Relaxed surfaces of CrTi23O48 (Pmmm)

Miller indices refer to the conventional cell with roughly a = 13.0 Å, b = 6.5 Å, c = 8.9 Å. A slab's termination, or an adsorbate's site, needn't be the most stable one. Unless it was free, the lattice is the bulk crystal's, which may come from another functional.

A (100) slab (2 Cr, 96 O and 46 Ti atoms), relaxed in r2SCAN+U with the first 42 atoms held:
144
Lattice="11.0137 0 0 -3.3609 10.4883 0 0 0 26.9613" pbc="T T F"
O 4.312 0.872 6.164
O 1.915 2.62 6.164
O -0.481 4.369 6.164
O 8.138 6.116 6.164
O 5.741 7.864 6.164
O 3.345 9.613 6.163
O 1.909 0.101 7.218
O 6.709 1.647 7.216
Ti 3.119 1.745 7.235
O -0.484 1.846 7.218
O 4.312 3.397 7.216
Ti 0.721 3.494 7.235
O 8.131 3.594 7.214
O 1.921 5.143 7.215
Ti -1.676 5.239 7.238
O 5.735 5.344 7.216
O -0.478 6.891 7.215
Ti 6.945 6.989 7.235
O 3.342 7.09 7.217
O 8.139 8.642 7.214
Ti 4.547 8.739 7.234
O 0.944 8.839 7.214
O 5.747 10.387 7.215
Ti 2.15 10.482 7.238
Ti 0.003 0 7.515
Ti 8.621 1.746 7.503
Ti 6.221 3.492 7.503
Ti 3.833 5.249 7.515
Ti 1.431 6.986 7.503
Ti -0.963 8.741 7.502
O 4.306 0.877 8.689
O 1.912 2.623 8.689
O -0.481 4.37 8.69
O 8.131 6.12 8.689
O 5.74 7.868 8.689
O 3.345 9.613 8.689
O 8.622 1.745 9.34
O 6.218 3.499 9.34
O 1.435 6.989 9.34
O -0.97 8.744 9.34
O 0 0 9.356
O 3.826 5.244 9.356
Ti 4.304 0.874 10.507
Ti 1.914 2.621 10.504
Ti -0.482 4.373 10.507
Ti 8.134 6.116 10.507
Ti 5.739 7.868 10.504
Ti 3.348 9.615 10.507
O 2.357 0.717 10.667
O 6.258 1.033 10.667
O -0.039 2.465 10.671
O 3.863 2.779 10.671
O 8.581 4.213 10.666
O 1.469 4.528 10.669
O 6.183 5.961 10.669
O -0.93 6.277 10.666
O 3.789 7.71 10.67
O 7.691 8.024 10.671
O 1.393 9.456 10.667
O 5.295 9.772 10.667
Ti 9.821 0.876 10.786
Ti 7.417 2.62 10.76
Ti 5.021 4.374 10.786
Ti 2.629 6.115 10.786
Ti 0.234 7.869 10.76
Ti -2.169 9.613 10.786
O 8.614 1.749 11.926
O 6.225 3.495 11.926
O 1.427 6.993 11.926
O -0.962 8.74 11.926
O 0 0 11.953
O 3.826 5.244 11.952
O 4.3 0.872 12.665
O 1.912 2.622 12.659
O -0.476 4.373 12.665
O 8.127 6.117 12.665
O 5.739 7.868 12.659
O 3.352 9.617 12.665
Ti 5.507 0.001 13.794
Ti 3.119 1.777 13.802
Ti 0.705 3.468 13.8
Ti -1.681 5.245 13.796
Ti 6.947 7.023 13.8
Ti 4.531 8.711 13.802
O 1.898 0.163 13.943
O 1.929 5.082 13.943
O 5.723 5.407 13.942
O 5.755 10.327 13.943
O 6.662 1.592 13.959
O -0.437 1.918 13.977
O 4.263 3.328 13.978
O 8.177 3.653 13.959
O -0.526 6.837 13.96
O 3.388 7.161 13.977
O 8.09 8.572 13.979
O 0.99 8.898 13.959
Cr -0.001 0.001 14.133
Ti 8.629 1.735 14.136
Ti 6.208 3.512 14.137
Cr 3.826 5.244 14.135
Ti 1.443 6.979 14.137
Ti -0.977 8.755 14.138
O 4.294 0.858 15.211
O 1.913 2.624 15.211
O -0.468 4.387 15.211
O 8.12 6.102 15.211
O 5.738 7.865 15.211
O 3.358 9.631 15.211
O 0.001 0.001 15.895
O 3.826 5.245 15.895
O 8.607 1.739 15.968
O 6.232 3.508 15.969
O 1.42 6.983 15.969
O -0.954 8.751 15.969
Ti 4.3 0.864 17
Ti 1.913 2.624 17.001
Ti -0.475 4.382 17
Ti 8.127 6.108 17
Ti 5.739 7.867 17.001
Ti 3.352 9.627 17
O 2.382 0.761 17.335
O 6.221 0.993 17.346
O -0.007 2.514 17.335
O 3.832 2.732 17.336
O 8.617 4.254 17.347
O 1.443 4.485 17.337
O 6.209 6.006 17.339
O -0.966 6.237 17.347
O 3.82 7.759 17.337
O 7.658 7.977 17.333
O 1.43 9.499 17.348
O 5.27 9.73 17.336
Ti 9.804 0.897 17.436
Ti 5.034 4.351 17.438
Ti 2.616 6.142 17.438
Ti -2.154 9.596 17.436
Ti 7.419 2.624 17.452
Ti 0.232 7.869 17.454
O -0.001 0.001 18.461
O 8.621 1.75 18.512
O 6.217 3.496 18.513
O 3.825 5.246 18.462
O 1.434 6.994 18.515
O -0.97 8.74 18.513
